Relaxed structures: I41/amd Sn(100) on Pm-3m TiRu(110)

3 cells of Sn(100) on 4 of TiRu(110), with [001] along [001]; the film is strained by −1.0% and −3.8% in the plane and +1.6% along its normal. The learned potential PET-MAD placed the film on the substrate, for up to three pairs of terminations. DFT then relaxed up to 6 Å on each side of the interface, with the rest of the substrate held and the rest of the film rigid, and the same atoms of each slab alone.

The interface (Ru24Sn24Ti24), relaxed in r2SCAN+rVV10:
72
Lattice="3.0636 0 0 0 17.3304 0 0 0 35.84" pbc="T T F"
Ti 0.006 2.167 6.863
Ti 0.006 6.499 6.863
Ti 0.006 10.832 6.863
Ti 0.006 15.165 6.863
Ru 1.541 4.33 7.03
Ru 1.541 8.662 7.03
Ru 1.541 12.995 7.03
Ru 1.541 17.328 7.03
Ti 0.004 -0.001 8.991
Ti 0.004 4.332 8.991
Ti 0.004 8.665 8.991
Ti 0.004 12.997 8.991
Ru 1.534 2.165 9.058
Ru 1.534 6.498 9.058
Ru 1.534 10.83 9.058
Ru 1.534 15.163 9.058
Ru 1.533 0 11.228
Ti 3.062 2.166 11.203
Ru 1.533 4.332 11.228
Ti 3.062 6.498 11.203
Ru 1.533 8.665 11.228
Ti 3.062 10.831 11.203
Ru 1.533 12.997 11.228
Ti 3.062 15.164 11.203
Ti 0.009 0.007 13.362
Ru 1.531 2.166 13.374
Ti 3.053 4.324 13.362
Ru 1.516 6.498 13.367
Ti 3.053 8.673 13.362
Ru 1.531 10.831 13.374
Ti 0.009 12.989 13.362
Ru 1.546 15.163 13.367
Ru 1.556 -0.001 15.536
Ti 3.062 2.166 15.536
Ru 1.505 4.332 15.536
Ti 3.023 6.498 15.49
Ru 1.504 8.664 15.536
Ti 3.062 10.831 15.536
Ru 1.556 12.998 15.536
Ti 0.037 15.163 15.49
Ru 1.453 6.498 17.634
Ru 1.606 15.164 17.634
Ti 0.052 0.001 17.673
Ru 1.53 2.166 17.656
Ti 3.008 4.329 17.673
Ti 3.007 8.666 17.673
Ru 1.53 10.831 17.656
Ti 0.052 12.995 17.674
Sn 2.913 6.496 19.946
Sn 0.146 15.161 19.946
Sn 1.638 0.669 20.063
Sn 1.421 3.659 20.063
Sn 1.42 9.334 20.063
Sn 1.639 12.323 20.063
Sn 1.739 0.678 23.023
Sn 1.316 3.649 23.024
Sn 2.382 6.496 22.967
Sn 1.316 9.342 23.023
Sn 1.741 12.313 23.024
Sn 0.678 15.16 22.967
Sn 2.639 0.714 26.001
Sn 0.421 3.607 26.001
Sn 2.639 6.491 26.001
Sn 0.421 9.384 26.001
Sn 2.639 12.268 26.001
Sn 0.421 15.161 26.001
Sn 1.986 0.722 28.946
Sn 1.063 3.608 28.945
Sn 1.986 6.499 28.946
Sn 1.063 9.385 28.945
Sn 1.986 12.276 28.946
Sn 1.063 15.162 28.945

The strained slab of I41/amd Sn(100) alone (Sn24), relaxed in r2SCAN+rVV10:
24
Lattice="3.0636 0 0 0 17.3304 0 0 0 22.4" pbc="T T F"
Sn 2.815 0.72 6.882
Sn 0.251 3.61 6.882
Sn 2.807 6.498 6.877
Sn 0.249 9.387 6.885
Sn 2.796 12.274 6.873
Sn 0.253 15.161 6.882
Sn 1.909 0.721 9.713
Sn 1.152 3.61 9.715
Sn 1.915 6.499 9.713
Sn 1.155 9.387 9.716
Sn 1.919 12.275 9.712
Sn 1.152 15.162 9.715
Sn 2.64 0.717 12.682
Sn 0.422 3.61 12.681
Sn 2.64 6.494 12.682
Sn 0.422 9.387 12.681
Sn 2.64 12.271 12.682
Sn 0.422 15.164 12.681
Sn 1.987 0.725 15.627
Sn 1.064 3.611 15.625
Sn 1.987 6.502 15.627
Sn 1.064 9.388 15.625
Sn 1.987 12.279 15.627
Sn 1.064 15.165 15.625
